Relaxed surfaces of KMgIn3 (I-4m2)

Miller indices refer to the conventional cell with roughly a = 4.8 Å, c = 12.8 Å. A slab's termination, or an adsorbate's site, needn't be the most stable one. Unless it was free, the lattice is the bulk crystal's, which may come from another functional.

A (101) slab (12 In, 4 K and 4 Mg atoms), relaxed in RPBE with the first 6 atoms held:
20
Lattice="7.5622 0 0 3.1501 9.2392 0 0 0 24.7366" pbc="T T F"
In 3.781 3.867 11.221
In 5.356 8.487 11.221
K 5.987 0.537 12.368
K 7.562 5.157 12.368
Mg 2.206 1.826 13.515
Mg 3.781 6.446 13.515
K 3.306 9.188 7.795
Mg 3.88 1.291 9.293
In 6.294 3.081 9.323
Mg 5.355 5.885 9.3
In 7.774 7.617 9.285
In 1.289 2.177 10.564
In 2.784 6.732 10.559
In 4.611 3.533 14.27
In 6.242 8.241 14.268
In 7.294 2.62 15.23
In 8.911 7.308 15.235
In 2.093 4.423 15.636
In 3.738 9.047 15.663
K 5.787 5.762 16.979

A (101) slab with H added as an adsorbate (1 H, 12 In, 4 K and 4 Mg atoms), relaxed in RPBE with the first 13 atoms held:
21
Lattice="7.5622 0 0 3.1501 9.2392 0 0 0 24.7366" pbc="T T F"
K 5.787 5.762 6.508
In 3.738 9.047 7.823
In 2.093 4.423 7.85
In 7.294 2.62 8.256
In 8.911 7.308 8.252
In 4.611 3.533 9.217
In 6.242 8.241 9.219
Mg 2.206 1.826 9.971
Mg 3.781 6.446 9.971
K 5.987 0.537 11.118
K 7.562 5.157 11.118
In 3.781 3.867 12.265
In 5.356 8.487 12.265
In 1.244 2.172 12.907
In 2.716 6.75 13.012
Mg 3.825 1.34 14.22
In 6.279 3.063 14.198
In 7.666 7.676 14.222
Mg 5.37 5.849 14.274
H 3.66 6.556 14.803
K 3.282 9.163 15.706

A (101) slab with H added as an adsorbate (1 H, 12 In, 4 K and 4 Mg atoms), relaxed in RPBE with the first 13 atoms held:
21
Lattice="7.5622 0 0 3.1501 9.2392 0 0 0 24.7366" pbc="T T F"
K 3.306 9.188 6.545
Mg 3.88 1.291 8.043
Mg 5.355 5.885 8.05
In 7.774 7.617 8.035
In 6.294 3.081 8.073
In 1.289 2.177 9.314
In 2.784 6.732 9.309
In 3.781 3.867 9.971
In 5.356 8.487 9.971
K 5.987 0.537 11.118
K 7.562 5.157 11.118
Mg 2.206 1.826 12.265
Mg 3.781 6.446 12.265
H 4.046 1.714 12.893
In 6.259 8.207 13.023
In 4.756 3.547 13.086
In 8.925 7.303 13.978
In 7.441 2.663 14.127
In 2.215 4.483 14.509
In 3.782 9.033 14.481
K 5.872 5.764 15.815

A (101) slab with H added as an adsorbate (1 H, 12 In, 4 K and 4 Mg atoms), relaxed in RPBE with the first 13 atoms held:
21
Lattice="7.5622 0 0 3.1501 9.2392 0 0 0 24.7366" pbc="T T F"
K 3.306 9.188 6.545
Mg 3.88 1.291 8.043
Mg 5.355 5.885 8.05
In 7.774 7.617 8.035
In 6.294 3.081 8.073
In 1.289 2.177 9.314
In 2.784 6.732 9.309
In 3.781 3.867 9.971
In 5.356 8.487 9.971
K 5.987 0.537 11.118
K 7.562 5.157 11.118
Mg 2.206 1.826 12.265
Mg 3.781 6.446 12.265
In 6.228 8.229 12.881
In 4.637 3.56 13.02
In 8.854 7.289 13.929
In 7.281 2.662 14.083
In 2.133 4.432 14.439
In 3.682 9.046 14.441
K 5.606 6.012 15.822
H 4.427 8.528 16.033

A (112) slab (9 In, 3 K and 3 Mg atoms), relaxed in RPBE:
15
Lattice="6.9024 0 0 0 7.5622 0 0 0 23.0724" pbc="T T F"
In 6.848 4.351 7.977
K 3.412 5.903 8.155
In 4.997 2.002 8.403
Mg 1.771 2.038 8.658
In 6.844 7.207 8.962
In 3.599 3.055 10.943
In 1.69 0.631 11.536
Mg 5.352 0.631 11.536
K 0.138 4.412 11.536
In 3.599 5.769 12.129
In 6.844 1.617 14.11
Mg 1.771 6.786 14.414
In 4.997 6.822 14.669
K 3.412 2.921 14.918
In 6.848 4.473 15.096

A (112) slab with H added as an adsorbate (1 H, 9 In, 3 K and 3 Mg atoms), relaxed in RPBE with the first 9 atoms held:
16
Lattice="6.9024 0 0 0 7.5622 0 0 0 23.0724" pbc="T T F"
In 6.848 4.351 6.727
K 3.412 5.903 6.905
In 4.997 2.002 7.153
Mg 1.771 2.038 7.408
In 6.844 7.207 7.712
In 3.599 3.055 9.693
In 1.69 0.631 10.286
Mg 5.352 0.631 10.286
K 0.138 4.412 10.286
In 3.586 5.8 10.797
In 0.043 1.486 12.854
Mg 1.91 6.68 13.262
In 5.025 6.793 13.307
K 3.383 2.893 13.657
In 6.633 4.343 14.049
H 1.561 5.054 14.313

A (112) slab with H added as an adsorbate (1 H, 9 In, 3 K and 3 Mg atoms), relaxed in RPBE with the first 9 atoms held:
16
Lattice="6.9024 0 0 0 7.5622 0 0 0 23.0724" pbc="T T F"
In 6.848 4.351 6.727
K 3.412 5.903 6.905
In 4.997 2.002 7.153
Mg 1.771 2.038 7.408
In 6.844 7.207 7.712
In 3.599 3.055 9.693
In 1.69 0.631 10.286
Mg 5.352 0.631 10.286
K 0.138 4.412 10.286
In 3.574 5.773 10.885
In 0.066 1.696 12.919
Mg 2.091 6.809 13.3
In 5.235 6.766 13.268
K 3.606 2.93 13.758
In 0.26 4.571 13.901
H 1.607 0.954 13.993

A (112) slab with H added as an adsorbate (1 H, 9 In, 3 K and 3 Mg atoms), relaxed in RPBE with the first 9 atoms held:
16
Lattice="6.9024 0 0 0 7.5622 0 0 0 23.0724" pbc="T T F"
In 6.848 4.351 6.727
K 3.412 5.903 6.905
In 4.997 2.002 7.153
Mg 1.771 2.038 7.408
In 6.844 7.207 7.712
In 3.599 3.055 9.693
In 1.69 0.631 10.286
Mg 5.352 0.631 10.286
K 0.138 4.412 10.286
In 3.59 5.78 10.822
In 0.065 1.654 12.789
Mg 1.76 6.694 13.172
In 5.072 6.871 13.195
K 3.543 2.956 13.967
In 0 4.43 13.99
H 5.791 4.014 15.375
